Relaxed surfaces of SbPt3 (I4/mmm)

Miller indices refer to the conventional cell with roughly a = 4.0 Å, c = 17.1 Å. A slab's termination, or an adsorbate's site, needn't be the most stable one. Unless it was free, the lattice is the bulk crystal's, which may come from another functional.

A (001) slab (24 Pt and 8 Sb atoms), relaxed in r2SCAN with the first 18 atoms held:
32
Lattice="5.5869 0 0 0 5.5869 0 0 0 31.5103" pbc="T T F"
Pt 2.793 0 11.438
Pt 0 2.793 11.438
Sb 0 0 11.824
Sb 2.793 2.793 11.824
Pt 1.397 1.397 13.789
Pt 4.19 1.397 13.789
Pt 1.397 4.19 13.789
Pt 4.19 4.19 13.789
Sb 2.793 0 15.755
Sb 0 2.793 15.755
Pt 0 0 16.141
Pt 2.793 2.793 16.141
Pt 1.397 1.397 18.097
Pt 4.19 1.397 18.097
Pt 1.397 4.19 18.097
Pt 4.19 4.19 18.097
Pt 0 0 20.053
Pt 2.793 2.793 20.053
Sb 0 0 7.421
Pt 2.793 0 7.644
Pt 0 2.793 7.644
Pt 1.419 1.419 9.472
Pt 4.168 1.419 9.472
Pt 1.419 4.168 9.472
Pt 4.168 4.168 9.472
Sb 2.793 0 20.412
Sb 0 2.793 20.412
Pt 1.353 1.353 22.328
Pt 4.233 1.353 22.328
Pt 1.353 4.233 22.328
Pt 4.233 4.233 22.328
Sb 2.793 2.793 23.992

A (114) slab (30 Pt and 10 Sb atoms), relaxed in r2SCAN with the first 8 atoms held:
40
Lattice="5.5869 0 0 2.7935 10.2681 0 0 0 23.8705" pbc="T T F"
Sb 5.587 0.704 11.833
Pt 5.587 5.829 11.828
Pt 1.397 3.428 11.935
Pt 4.19 3.428 11.935
Pt 4.19 8.562 11.935
Pt 6.984 8.562 11.935
Pt 2.793 1.027 12.043
Sb 2.793 6.153 12.038
Sb 5.587 3.851 7.183
Pt 4.223 6.3 7.228
Pt 6.951 6.3 7.228
Pt 5.587 8.7 7.19
Pt 1.451 1.396 7.339
Pt 4.136 1.396 7.339
Pt 2.793 3.935 7.343
Sb 2.793 9.357 7.295
Pt 2.793 7.439 9.265
Sb 2.793 2.268 9.534
Pt 1.427 4.969 9.635
Pt 4.16 4.969 9.635
Sb 5.587 7.688 9.629
Pt 4.191 10.077 9.633
Pt 6.983 10.077 9.633
Pt 5.587 2.565 9.672
Pt 1.367 1.888 14.236
Pt 4.22 1.888 14.236
Pt 2.793 4.292 14.198
Pt 4.191 7.048 14.237
Pt 6.983 7.048 14.237
Sb 5.587 9.437 14.242
Sb 5.587 4.589 14.336
Pt 2.793 9.685 14.606
Pt 5.587 2.921 16.527
Pt 4.244 5.461 16.532
Pt 6.93 5.461 16.532
Pt 1.43 0.556 16.642
Pt 4.157 0.556 16.642
Sb 2.793 7.768 16.575
Sb 2.793 3.006 16.687
Pt 5.587 8.425 16.68
